Relaxed structures from a DFT study of these cases, among others:
- the vacancy left by removing a top Mg atom (originally bonded to 5 F) and 2 F on MgF2(110)
- the reaction Mg* + 2 F* + CH4(g) → Mg vacancy + MgF(CH3)(g) + HF(g) at a top Mg atom (originally bonded to 5 F) on MgF2(110)
- the reaction Mg* + 2 F* → Mg vacancy + MgF2(g) at a top Mg atom (originally bonded to 5 F) on MgF2(110)
- the reaction Mg(CH3)* + F* → Mg vacancy + MgF(CH3)(g) at a top Mg atom (originally bonded to 5 F) on MgF2(110)
- the reaction Mg* + F* + CH4(g) → Mg(CH3)* + HF(g) at a top Mg atom (originally bonded to 5 F) on MgF2(110)
- the reaction Mg* + 2 F* + Al(CH3)3(g) → Mg vacancy + MgF(CH3)(g) + AlF(CH3)2(g) at a top Mg atom (originally bonded to 5 F) on MgF2(110)
- a top Mg atom (originally bonded to 5 F) carrying 1 CH3 (the surface has 1 F fewer) on MgF2(110)
- the reaction Mg* + F* + Al(CH3)3(g) → Mg(CH3)* + AlF(CH3)2(g) at a top Mg atom (originally bonded to 5 F) on MgF2(110)

They can include metastable forms and reference structures, such as a clean host or a free molecule. Learned potentials proposed many of the starting structures, and made any amorphous part.

A slab (94 F and 47 Mg atoms), relaxed in r2SCAN+rVV10 with the first 40 atoms held:
141
Lattice="13.0206 0 0 6.5103 12.1487 0 0 0 30" pbc="T T F"
F 0.002 -0.001 6
F 6.512 -0.001 6
F 6.512 3.036 6
F 13.023 3.036 6
F 6.512 6.074 6
F 13.022 6.073 6
F 6.512 9.111 6
F 13.022 9.111 6
Mg 6.51 1.518 7.135
Mg 13.02 1.518 7.135
Mg 6.51 4.555 7.135
Mg 13.02 4.555 7.135
Mg 6.51 7.592 7.135
Mg 13.02 7.592 7.135
Mg 6.51 10.629 7.135
Mg 13.02 10.629 7.135
F 2.028 1.517 7.167
F 4.482 1.518 7.162
F 8.538 1.517 7.167
F 10.992 1.518 7.162
F 4.481 4.555 7.162
F 8.538 4.554 7.167
F 10.992 4.554 7.162
F 15.048 4.555 7.167
F 4.481 7.592 7.163
F 8.538 7.591 7.167
F 10.992 7.591 7.162
F 15.048 7.592 7.167
F 8.538 10.629 7.167
F 10.992 10.629 7.162
F 15.048 10.629 7.167
F 17.503 10.629 7.162
Mg 3.255 -0.001 7.346
Mg 9.765 -0.001 7.346
Mg 3.255 3.036 7.346
Mg 9.765 3.036 7.346
Mg 3.255 6.074 7.346
Mg 9.765 6.073 7.346
Mg 9.765 9.11 7.346
Mg 16.275 9.111 7.346
F 6.522 0.009 8.536
F 13.005 0.009 8.535
F 6.522 6.063 8.535
F 13.004 6.064 8.535
F 6.508 9.111 8.545
F 13.02 9.111 8.545
F 6.52 3.036 8.566
F 13.007 3.036 8.566
F 3.257 0.039 9.272
F 9.768 0 9.266
F 3.257 3.036 9.255
F 9.766 3.036 9.26
F 3.257 6.033 9.272
F 9.768 6.072 9.266
F 9.767 9.123 9.256
F 16.277 9.098 9.256
Mg 9.766 1.51 10.527
Mg 6.493 3.036 10.549
Mg 13.039 3.036 10.55
Mg 9.766 4.563 10.528
Mg 6.515 6.095 10.486
Mg 13.017 6.095 10.486
F 5.217 7.597 10.507
F 7.819 7.604 10.495
Mg 9.766 7.61 10.54
F 11.713 7.604 10.497
F 14.315 7.598 10.504
Mg 16.276 7.564 10.53
Mg 6.511 9.11 10.536
Mg 13.021 9.111 10.536
F 7.805 10.624 10.504
F 11.727 10.624 10.507
F 14.329 10.618 10.496
Mg 16.276 10.611 10.54
F 18.223 10.617 10.498
Mg 9.766 10.657 10.53
Mg 6.506 12.126 10.486
Mg 13.026 12.126 10.486
F 1.262 1.504 10.589
F 5.25 1.505 10.591
F 7.808 1.527 10.577
F 11.725 1.526 10.579
Mg 3.256 1.559 10.634
Mg 3.256 4.514 10.635
F 7.808 4.546 10.576
F 11.725 4.546 10.579
F 5.25 4.568 10.593
F 14.283 4.568 10.59
F 9.766 0.005 11.83
F 3.254 3.036 11.799
F 9.765 3.036 11.789
F 9.765 6.068 11.83
F 16.275 6.096 11.825
F 9.765 9.13 11.8
F 16.275 9.091 11.801
F 9.766 12.125 11.826
F 6.597 6.197 12.454
F 12.937 6.196 12.454
F 6.512 9.11 12.533
F 13.023 9.111 12.533
F 13.109 12.025 12.454
F 19.448 12.024 12.454
F 6.617 3.036 12.692
F 12.917 3.036 12.691
Mg 6.504 1.336 13.715
Mg 13.03 1.336 13.714
Mg 9.767 3.036 13.672
Mg 6.504 4.737 13.714
Mg 13.03 4.737 13.714
Mg 16.277 9.031 13.714
Mg 9.766 9.19 13.713
Mg 16.277 12.108 13.75
Mg 3.257 0.156 13.754
Mg 3.256 5.917 13.754
Mg 9.767 6.113 13.75
F 8.531 1.551 13.933
F 11.003 1.551 13.933
F 8.531 4.522 13.934
F 11.004 4.521 13.931
F 4.499 7.547 13.932
F 15.035 7.547 13.931
F 8.552 7.647 13.895
F 10.982 7.647 13.894
F 15.062 10.574 13.897
F 17.492 10.574 13.892
F 8.524 10.673 13.933
F 11.009 10.674 13.931
F 1.849 1.366 13.984
F 4.664 1.367 13.981
F 4.663 4.706 13.981
F 14.87 4.706 13.984
Mg 6.516 7.625 13.962
Mg 13.017 7.626 13.961
Mg 6.507 10.595 13.962
Mg 13.027 10.596 13.962
F 6.737 0.009 15.043
F 12.795 0.009 15.042
F 6.736 6.063 15.043
F 12.794 6.064 15.042
F 6.511 9.11 15.125
F 13.02 9.111 15.125

A slab (94 F and 47 Mg atoms), relaxed in r2SCAN+rVV10 with the first 40 atoms held:
141
Lattice="13.0206 0 0 6.5103 12.1487 0 0 0 30" pbc="T T F"
F 0.002 -0.001 6
F 6.512 -0.001 6
F 6.512 3.036 6
F 13.023 3.036 6
F 6.512 6.074 6
F 13.022 6.073 6
F 6.512 9.111 6
F 13.022 9.111 6
Mg 6.51 1.518 7.135
Mg 13.02 1.518 7.135
Mg 6.51 4.555 7.135
Mg 13.02 4.555 7.135
Mg 6.51 7.592 7.135
Mg 13.02 7.592 7.135
Mg 6.51 10.629 7.135
Mg 13.02 10.629 7.135
F 2.028 1.517 7.167
F 4.482 1.518 7.162
F 8.538 1.517 7.167
F 10.992 1.518 7.162
F 4.481 4.555 7.162
F 8.538 4.554 7.167
F 10.992 4.554 7.162
F 15.048 4.555 7.167
F 4.481 7.592 7.163
F 8.538 7.591 7.167
F 10.992 7.591 7.162
F 15.048 7.592 7.167
F 8.538 10.629 7.167
F 10.992 10.629 7.162
F 15.048 10.629 7.167
F 17.503 10.629 7.162
Mg 3.255 -0.001 7.346
Mg 9.765 -0.001 7.346
Mg 3.255 3.036 7.346
Mg 9.765 3.036 7.346
Mg 3.255 6.074 7.346
Mg 9.765 6.073 7.346
Mg 9.765 9.11 7.346
Mg 16.275 9.111 7.346
F 12.988 0 8.522
F 6.517 3.043 8.548
F 12.996 3.037 8.534
F 12.988 6.075 8.535
F 6.486 9.103 8.519
F 6.511 6.071 8.557
F 13.01 9.117 8.553
F 13.026 12.143 8.554
F 3.282 0.029 9.274
F 9.798 0.002 9.286
F 3.296 3.038 9.251
F 9.784 3.032 9.291
F 3.308 6.033 9.27
F 9.777 6.065 9.257
F 9.779 9.145 9.254
F 16.329 9.092 9.258
F 7.811 10.637 10.437
Mg 0.021 0.007 10.461
F 1.298 1.517 10.47
F 5.239 1.484 10.546
F 7.839 1.502 10.525
Mg 6.51 3.002 10.508
Mg 13.069 3.057 10.487
F 14.317 4.588 10.479
Mg 6.542 6.061 10.529
Mg 13.025 6.094 10.502
Mg 16.28 7.536 10.523
F 7.799 7.6 10.48
Mg 9.763 7.628 10.49
F 11.714 7.613 10.541
F 14.323 7.586 10.46
Mg 6.521 9.122 10.451
Mg 13.041 9.113 10.543
F 14.339 10.631 10.517
F 18.247 10.627 10.536
Mg 9.77 10.673 10.545
Mg 13.04 12.137 10.545
Mg 9.782 1.513 10.599
F 11.746 1.535 10.587
Mg 3.272 1.559 10.622
Mg 3.267 4.504 10.61
F 7.82 4.533 10.569
F 5.262 4.566 10.615
Mg 9.783 4.552 10.572
F 11.734 4.564 10.568
F 5.241 7.576 10.619
F 11.731 10.626 10.584
Mg 16.289 10.614 10.557
F 3.245 3.039 11.808
F 9.631 6.152 11.756
F 16.17 9.039 11.76
F 9.691 9.132 11.804
F 9.806 3.036 11.905
F 3.261 6.05 11.85
F 9.675 12.145 11.854
F 16.364 12.129 11.889
F 6.632 9.169 12.413
F 6.586 12.146 12.44
F 6.605 2.93 12.483
F 13.109 3.048 12.476
F 13.058 6.166 12.47
F 13.091 9.107 12.537
F 13.126 12.12 12.538
F 6.672 6.08 12.652
F 10.995 4.842 13.515
Mg 9.718 6.231 13.646
F 17.528 10.268 13.598
Mg 13 1.54 13.723
Mg 6.431 7.745 13.7
Mg 16.16 8.919 13.658
Mg 9.711 9.223 13.718
Mg 3.178 0.139 13.794
Mg 6.577 4.367 13.773
Mg 12.97 4.636 13.777
Mg 3.239 5.818 13.782
F 4.496 7.528 13.847
F 10.931 7.721 13.848
Mg 6.432 10.658 13.798
Mg 16.497 11.922 13.836
Mg 9.994 3.217 13.858
F 10.959 10.687 13.931
F 4.535 1.376 13.976
Mg 6.41 1.44 13.958
F 14.857 4.603 14.047
F 15.021 7.426 14.003
Mg 12.989 7.578 13.956
F 8.436 7.655 14.005
F 15.121 10.529 13.992
Mg 13.044 10.619 13.959
F 8.436 10.662 13.972
F 9.271 1.497 14.136
F 8.583 4.688 14.07
F 4.874 4.997 14.287
F 1.657 1.108 14.391
F 11.838 0.173 14.541
F 11.823 2.834 14.574
F 6.834 2.966 15.001
F 12.728 6.034 15.049
F 6.435 9.145 14.989
F 13.001 9.093 15.088
F 13.267 12.125 15.087

A molecule (1 C, 1 F, 3 H and 1 Mg atoms), relaxed in r2SCAN+rVV10:
6
pbc="F F F"
Mg -1.084 0.246 -0.654
F -2.56 0.583 -1.544
C 0.655 -0.149 0.395
H 1.541 0.196 -0.144
H 0.661 0.343 1.37
H 0.786 -1.219 0.575

A molecule (2 F and 1 Mg atoms), relaxed in r2SCAN+rVV10:
3
pbc="F F F"
Mg 0 0 0.001
F 1.687 0.257 0.358
F -1.687 -0.257 -0.359

A slab (94 F and 47 Mg atoms), relaxed in r2SCAN+rVV10 with the first 40 atoms held:
141
Lattice="13.0206 0 0 6.5103 12.1487 0 0 0 30" pbc="T T F"
F 0.002 -0.001 6
F 6.512 -0.001 6
F 6.512 3.036 6
F 13.023 3.036 6
F 6.512 6.074 6
F 13.022 6.073 6
F 6.512 9.111 6
F 13.022 9.111 6
Mg 6.51 1.518 7.135
Mg 13.02 1.518 7.135
Mg 6.51 4.555 7.135
Mg 13.02 4.555 7.135
Mg 6.51 7.592 7.135
Mg 13.02 7.592 7.135
Mg 6.51 10.629 7.135
Mg 13.02 10.629 7.135
F 2.028 1.517 7.167
F 4.482 1.518 7.162
F 8.538 1.517 7.167
F 10.992 1.518 7.162
F 4.481 4.555 7.162
F 8.538 4.554 7.167
F 10.992 4.554 7.162
F 15.048 4.555 7.167
F 4.481 7.592 7.163
F 8.538 7.591 7.167
F 10.992 7.591 7.162
F 15.048 7.592 7.167
F 8.538 10.629 7.167
F 10.992 10.629 7.162
F 15.048 10.629 7.167
F 17.503 10.629 7.162
Mg 3.255 -0.001 7.346
Mg 9.765 -0.001 7.346
Mg 3.255 3.036 7.346
Mg 9.765 3.036 7.346
Mg 3.255 6.074 7.346
Mg 9.765 6.073 7.346
Mg 9.765 9.11 7.346
Mg 16.275 9.111 7.346
F 13.018 9.128 8.526
F 6.507 12.131 8.526
F 6.509 0.006 8.551
F 6.509 3.038 8.553
F 13.018 3.029 8.552
F 6.509 6.071 8.553
F 13.019 6.08 8.551
F 6.508 9.104 8.551
F 3.265 3.04 9.265
F 9.761 3.04 9.265
F 3.264 6.07 9.265
F 9.761 6.069 9.265
F 9.764 9.112 9.262
F 16.282 9.112 9.262
F 9.772 12.146 9.262
F 16.274 12.146 9.262
Mg 6.511 0.012 10.535
F 1.3 1.481 10.494
Mg 3.249 1.521 10.535
F 5.206 1.519 10.542
F 7.816 1.519 10.539
Mg 9.773 1.521 10.535
F 11.722 1.482 10.498
Mg 6.511 3.038 10.531
Mg 13.022 3.031 10.549
F 7.815 4.555 10.55
F 11.728 4.554 10.531
F 14.315 4.555 10.527
Mg 6.511 6.072 10.53
Mg 13.022 6.078 10.549
F 5.206 7.59 10.542
F 7.816 7.59 10.538
Mg 9.774 7.589 10.535
F 11.722 7.628 10.498
F 14.321 7.628 10.494
Mg 16.269 7.589 10.534
Mg 6.512 9.097 10.535
Mg 13.021 9.133 10.478
F 7.813 10.61 10.518
Mg 9.766 10.629 10.534
F 11.72 10.649 10.522
F 14.323 10.649 10.518
Mg 16.277 10.629 10.534
F 18.23 10.61 10.523
Mg 6.511 12.126 10.478
Mg 3.244 4.555 10.553
F 5.207 4.555 10.553
Mg 9.779 4.555 10.553
F 9.783 -0.001 11.825
F 3.2 3.026 11.827
F 9.819 3.027 11.827
F 9.82 6.083 11.827
F 16.221 6.083 11.827
F 9.784 9.11 11.825
F 16.256 9.11 11.824
F 9.747 12.147 11.825
F 6.514 0.011 12.532
F 13.026 2.842 12.474
F 6.513 2.997 12.502
F 6.513 6.112 12.502
F 13.024 6.267 12.474
F 6.514 9.097 12.532
F 13.024 9.22 12.462
F 6.513 12.038 12.462
Mg 3.25 0.012 13.736
Mg 9.776 0.013 13.735
Mg 13.023 1.421 13.689
Mg 3.234 3.077 13.749
Mg 9.788 3.076 13.749
F 4.539 4.555 13.729
F 8.484 4.554 13.733
Mg 3.233 6.034 13.749
Mg 9.788 6.032 13.749
Mg 13.022 7.689 13.688
Mg 9.775 9.097 13.736
Mg 16.269 9.098 13.735
F 4.459 1.53 13.925
Mg 6.511 1.537 13.933
F 8.565 1.53 13.93
Mg 6.511 4.554 13.876
F 4.458 7.58 13.927
Mg 6.511 7.571 13.933
F 8.565 7.579 13.93
Mg 6.512 10.596 13.944
F 8.542 10.626 13.935
F 10.993 10.632 13.933
F 15.052 10.633 13.936
F 17.503 10.626 13.932
Mg 13.023 10.662 13.943
F 1.989 1.536 13.972
F 11.036 1.536 13.969
F 11.035 7.573 13.969
F 15.009 7.573 13.972
F 10.86 4.554 14.306
F 15.185 4.555 14.308
F 13.023 0.052 15.006
F 13.02 9.056 15.005
F 6.511 0.018 15.087
F 6.508 3.059 15.057
F 6.512 6.049 15.057
F 6.511 9.091 15.086
